Relaxed crystal structures

Cu5O4F (P6/mmm), relaxed in r2SCAN:
{"group": "P6/mmm", "cell": {"a": 5.219, "c": 5.965}, "sites": [["Cu", "2c", "1/3", "2/3", 0], ["Cu", "3g", 0.5, 0, 0.5], ["O", "4h", "1/3", "2/3", 0.2984], ["F", "1b", 0, 0, 0.5]]}

Cu5O4F (C2/c), relaxed in r2SCAN:
{"group": "C2/c", "cell": {"a": 16.905, "b": 4.199, "c": 6.219, "beta": 88.11}, "sites": [["Cu", "4a", 0, 0, 0], ["Cu", "8f", 0.1053, 0.47, 0.803], ["Cu", "8f", 0.1989, -0.0003, 0.5936], ["O", "8f", 0.0996, 0.7841, 0.0382], ["O", "8f", 0.2044, 0.2717, 0.8429], ["F", "4e", 0, 0.3833, 0.25]]}

Cu5O4F (P-1), relaxed in r2SCAN:
{"group": "P-1", "cell": {"a": 5.693, "b": 2.902, "c": 15.039, "alpha": 93.64, "beta": 90.51, "gamma": 87.1}, "sites": [["Cu", "1a", 0, 0, 0], ["Cu", "1d", 0.5, 0, 0], ["Cu", "2i", 0.2516, 0.5482, 0.1609], ["Cu", "2i", 0.0053, 0.0471, 0.3303], ["Cu", "2i", 0.501, 0.0346, 0.3301], ["Cu", "2i", 0.2504, 0.4601, 0.5004], ["O", "2i", 0.2512, 1.022, 0.0759], ["O", "2i", 0.2506, 0.0789, 0.2459], ["O", "2i", 0.2575, 0.9294, 0.4143], ["O", "2i", 0.7563, 1.0139, 0.4144], ["F", "2i", 0.7467, 0.2032, 0.2506]]}

Cu5O4F (Cmmm), relaxed in r2SCAN:
{"group": "Cmmm", "cell": {"a": 7.52, "b": 21.418, "c": 2.924}, "sites": [["Cu", "4e", 0.25, 0.25, 0], ["Cu", "8p", 0.2502, 0.0862, 0], ["Cu", "2d", 0, 0, 0.5], ["Cu", "2c", 0.5, 0, 0.5], ["Cu", "4j", 0, 0.1721, 0.5], ["O", "4g", 0.3274, 0, 0], ["O", "4i", 0, 0.0602, 0], ["O", "8p", 0.1709, 0.1705, 0], ["F", "4i", 0, 0.6102, 0]]}

Cu5O4F (P-1), relaxed in r2SCAN:
{"group": "P-1", "cell": {"a": 6.793, "b": 6.439, "c": 6.043, "alpha": 81.34, "beta": 121.68, "gamma": 87.14}, "sites": [["Cu", "1a", 0, 0, 0], ["Cu", "1f", 0.5, 0, 0.5], ["Cu", "2i", 0.2052, 0.4264, -0.0141], ["Cu", "2i", 0.4016, 0.8057, -0.0049], ["Cu", "2i", 0.6985, 0.3858, 0.5187], ["Cu", "2i", 0.9025, 0.7978, 0.469], ["O", "2i", 0.4098, 0.5775, 0.2471], ["O", "2i", 0.5961, 0.9696, 0.2595], ["O", "2i", 0.7892, 0.3584, 0.2718], ["O", "2i", -0.0136, 0.7712, 0.2158], ["F", "2i", 0.1681, 0.2771, 0.2618]]}

Cu5O4F (P21/m), relaxed in r2SCAN:
{"group": "P2_1/m", "cell": {"a": 2.902, "b": 5.677, "c": 30.064, "beta": 91.88}, "sites": [["Cu", "2a", 0, 0, 0], ["Cu", "2c", 0, 0, 0.5], ["Cu", "2e", 0.3497, 0.25, 0.2549], ["Cu", "2e", 0.4906, 0.25, 0.0857], ["Cu", "2e", 0.5672, 0.25, 0.9144], ["Cu", "2e", 0.597, 0.25, 0.584], ["Cu", "4f", 0.1158, 0.5007, 0.8295], ["Cu", "4f", 0.1262, 0, 0.6645], ["O", "2e", 0.0061, 0.25, 0.1284], ["O", "2e", 0.0556, 0.25, 0.8718], ["O", "2e", 0.0796, 0.25, 0.9571], ["O", "2e", 0.085, 0.25, 0.5416], ["O", "2e", 0.1124, 0.25, 0.6265], ["O", "2e", 0.8326, 0.25, 0.2125], ["O", "2e", 0.8625, 0.25, 0.2974], ["O", "2e", 0.9764, 0.25, 0.0433], ["F", "2e", 0.3138, 0.25, 0.7902], ["F", "2e", 0.7097, 0.25, 0.4634]]}

Cu5O4F (P-1), relaxed in r2SCAN:
{"group": "P-1", "cell": {"a": 14.912, "b": 2.918, "c": 5.256, "alpha": 93.48, "beta": 80.87, "gamma": 86.68}, "sites": [["Cu", "1d", 0.5, 0, 0], ["Cu", "1f", 0.5, 0, 0.5], ["Cu", "2i", 0.0929, 0.2662, 0.9378], ["Cu", "2i", 0.1802, 0.652, 0.3975], ["Cu", "2i", 0.2829, 0.0942, 0.8505], ["Cu", "2i", 0.3671, 0.5462, 0.3114], ["O", "2i", 0.1833, 0.1168, 0.1471], ["O", "2i", 0.1856, 0.1845, 0.6425], ["O", "2i", 0.3742, 0.0229, 0.0661], ["O", "2i", 0.3744, 0.0648, 0.55], ["F", "2i", -0.0078, 0.3435, 0.2207]]}

Cu5O4F (P21), relaxed in r2SCAN:
{"group": "P2_1", "cell": {"a": 14.543, "b": 5.24, "c": 2.916, "beta": 85.43}, "sites": [["Cu", "2a", 0.4983, 0, 0.0033], ["Cu", "2a", 0.0856, 0.2701, 0.2822], ["Cu", "2a", 0.1755, 0.7599, 0.6663], ["Cu", "2a", 0.2798, 0.2529, 0.1046], ["Cu", "2a", 0.3656, 0.748, 0.5544], ["O", "2a", 0.1829, 0.5121, 0.173], ["O", "2a", 0.1769, 0.0082, 0.1558], ["O", "2a", 0.3743, 0.5068, 0.0532], ["O", "2a", 0.3706, 0.9899, 0.0496], ["F", "2a", 0.9874, 0.026, 0.3463]]}

Cu5O4F (P1), relaxed in r2SCAN:
{"group": "P1", "cell": {"a": 2.908, "b": 5.235, "c": 14.76, "alpha": 98.82, "beta": 94.11, "gamma": 96.33}, "sites": [["Cu", "1a", 0, 0, 0], ["Cu", "1a", 0.004, 0.1601, 0.2638], ["Cu", "1a", 0.2071, 0.2456, 0.4574], ["Cu", "1a", 0.2624, 0.573, 0.6775], ["Cu", "1a", 0.3927, 0.1196, 0.6762], ["Cu", "1a", 0.4395, 0.4485, 0.8961], ["Cu", "1a", 0.6051, 0.5523, 0.0904], ["Cu", "1a", 0.6351, 0.7005, 0.3541], ["Cu", "1a", 0.7661, 0.7846, 0.5445], ["Cu", "1a", 0.8889, 0.9084, 0.8091], ["O", "1a", 0.0929, 0.4539, 0.3604], ["O", "1a", 0.1808, 0.9531, 0.3555], ["O", "1a", 0.2149, 0.5424, 0.5509], ["O", "1a", 0.3224, 0.0324, 0.5491], ["O", "1a", 0.3322, 0.6605, 0.8041], ["O", "1a", 0.4405, 0.1508, 0.8034], ["O", "1a", 0.4595, 0.7463, 0.9952], ["O", "1a", 0.5372, 0.2482, 0.9972], ["F", "1a", 0.6094, 0.3548, 0.1896], ["F", "1a", 0.9089, 0.863, 0.1687]]}

Cu5O4F (Pma2), relaxed in r2SCAN:
{"group": "Pma2", "cell": {"a": 5.275, "b": 14.344, "c": 2.911}, "sites": [["Cu", "2a", 0, 0, 0], ["Cu", "2c", 0.25, 0.1353, 0.4989], ["Cu", "2c", 0.25, 0.3264, 0.5739], ["Cu", "2c", 0.25, 0.5856, 0.2115], ["Cu", "2c", 0.25, 0.7787, 0.0439], ["O", "4d", 0.0014, 0.3224, 0.0698], ["O", "4d", 0.0087, 0.1288, 0.9965], ["F", "2b", 0, 0.5, 0.4417]]}

Cu7O6 (P2/m), relaxed in r2SCAN:
{"group": "P2/m", "cell": {"a": 5.313, "b": 2.895, "c": 9.252, "beta": 91.39}, "sites": [["Cu", "1a", 0, 0, 0], ["Cu", "2m", 0.0145, 0, 0.7079], ["Cu", "2n", 0.2692, 0.5, 0.4942], ["Cu", "2n", 0.4921, 0.5, 0.1559], ["O", "2n", 0.2298, 0.5, 0.2948], ["O", "2n", 0.2514, 0.5, 0.9936], ["O", "2n", 0.2558, 0.5, 0.6932]]}

Cu3O2 (Cmmm), relaxed in r2SCAN:
{"group": "Cmmm", "cell": {"a": 5.269, "b": 10.201, "c": 2.883}, "sites": [["Cu", "4e", 0.25, 0.25, 0], ["Cu", "2d", 0, 0, 0.5], ["O", "4i", 0, 0.1258, 0]]}

Cu5O4F (P1), relaxed in r2SCAN+rVV10:
{"group": "P1", "cell": {"a": 2.89, "b": 5.224, "c": 14.673, "alpha": 99.17, "beta": 92.99, "gamma": 97.46}, "sites": [["Cu", "1a", 0, 0, 0], ["Cu", "1a", 0.0418, 0.1487, 0.2655], ["Cu", "1a", 0.6354, 0.5395, 0.0908], ["Cu", "1a", 0.6417, 0.698, 0.3449], ["Cu", "1a", 0.1183, 0.4873, 0.4803], ["Cu", "1a", 0.2726, 0.0393, 0.4814], ["Cu", "1a", 0.746, 0.825, 0.613], ["Cu", "1a", 0.2888, 0.3677, 0.7012], ["Cu", "1a", 0.8397, 0.9137, 0.8021], ["Cu", "1a", 0.4151, 0.4568, 0.8985], ["O", "1a", 0.0852, 0.4579, 0.3525], ["O", "1a", 0.2062, 0.9495, 0.3547], ["O", "1a", 0.1803, 0.5755, 0.608], ["O", "1a", 0.3083, 0.07, 0.6083], ["O", "1a", 0.2891, 0.6616, 0.8023], ["O", "1a", 0.3894, 0.1637, 0.799], ["O", "1a", 0.4472, 0.7479, 1.001], ["O", "1a", 0.5506, 0.247, 0.9929], ["F", "1a", 1.002, 0.3396, 0.1645], ["F", "1a", 0.7024, 0.8314, 0.1891]]}

Cu5O4F (P21/m), relaxed in r2SCAN+rVV10:
{"group": "P2_1/m", "cell": {"a": 2.887, "b": 5.64, "c": 15.023, "beta": 94.06}, "sites": [["Cu", "2a", 0, 0, 0], ["Cu", "2e", 0.4446, 0.25, 0.8384], ["Cu", "2e", 0.551, 0.25, 0.5006], ["Cu", "4f", 0.0553, 0.5002, 0.3303], ["O", "2e", 0.0219, 0.25, 0.4155], ["O", "2e", 0.0826, 0.25, 0.5867], ["O", "2e", 0.9107, 0.25, 0.7537], ["O", "2e", 0.9745, 0.25, 0.9234], ["F", "2e", 0.2766, 0.25, 0.2535]]}

Cu5O4F (P1), relaxed in HSE06:
{"group": "P1", "cell": {"a": 2.93, "b": 5.264, "c": 14.75, "alpha": 98.95, "beta": 92.35, "gamma": 95.23}, "sites": [["Cu", "1a", 0, 0, 0], ["Cu", "1a", -0.0404, 0.1524, 0.2662], ["Cu", "1a", 0.5951, 0.5484, 0.0888], ["Cu", "1a", 0.5919, 0.6881, 0.3427], ["Cu", "1a", 0.0766, 0.488, 0.4819], ["Cu", "1a", 0.1904, 0.0257, 0.4769], ["Cu", "1a", 0.673, 0.8221, 0.6109], ["Cu", "1a", 0.2565, 0.3602, 0.699], ["Cu", "1a", 0.8423, 0.9052, 0.7998], ["Cu", "1a", 0.4193, 0.4497, 0.8959], ["O", "1a", 0.048, 0.4534, 0.3548], ["O", "1a", 0.1422, 0.9363, 0.3494], ["O", "1a", 0.1289, 0.5772, 0.6092], ["O", "1a", 0.2165, 0.0613, 0.6046], ["O", "1a", 0.3069, 0.6549, 0.7997], ["O", "1a", 0.3761, 0.1546, 0.7974], ["O", "1a", 0.4665, 0.747, 0.995], ["O", "1a", 0.5296, 0.2483, 0.9957], ["F", "1a", 0.5982, 0.3456, 0.1872], ["F", "1a", 0.8657, 0.8533, 0.1702]]}

Cu5O4F (P-1), relaxed in HSE06:
{"group": "P-1", "cell": {"a": 5.706, "b": 2.923, "c": 15.132, "alpha": 93.32, "beta": 90.61, "gamma": 86.81}, "sites": [["Cu", "1a", 0, 0, 0], ["Cu", "1d", 0.5, 0, 0], ["Cu", "2i", 0.2507, 0.5473, 0.1608], ["Cu", "2i", 0.0051, 0.0525, 0.3312], ["Cu", "2i", 0.5, 0.0415, 0.3308], ["Cu", "2i", 0.2512, 0.4507, 0.5003], ["O", "2i", 0.2516, 0.0224, 0.0772], ["O", "2i", 0.2491, 0.077, 0.2471], ["O", "2i", 0.2581, 0.9232, 0.4147], ["O", "2i", 0.7559, 0.0221, 0.4152], ["F", "2i", 0.7442, 0.2515, 0.2558]]}

Cu5O4F (P2/c), relaxed in r2SCAN:
{"group": "P2/c", "cell": {"a": 11.604, "b": 2.892, "c": 14.274, "beta": 111.68}, "sites": [["Cu", "2e", 0, 0.0331, 0.25], ["Cu", "2f", 0.5, 0.0542, 0.25], ["Cu", "4g", 0.0891, 0.4373, 0.5981], ["Cu", "4g", 0.1883, 0.0637, 0.9462], ["Cu", "4g", 0.2846, 0.4456, 0.7952], ["Cu", "4g", 0.4276, 0.4388, 0.5469], ["O", "4g", 0.0861, 0.4351, 0.4637], ["O", "4g", 0.1047, 0.4681, 0.7359], ["O", "4g", 0.2908, 0.4362, 0.4295], ["O", "4g", 0.458, 0.4461, 0.8242], ["F", "4g", 0.2613, 0.2212, 0.657]]}
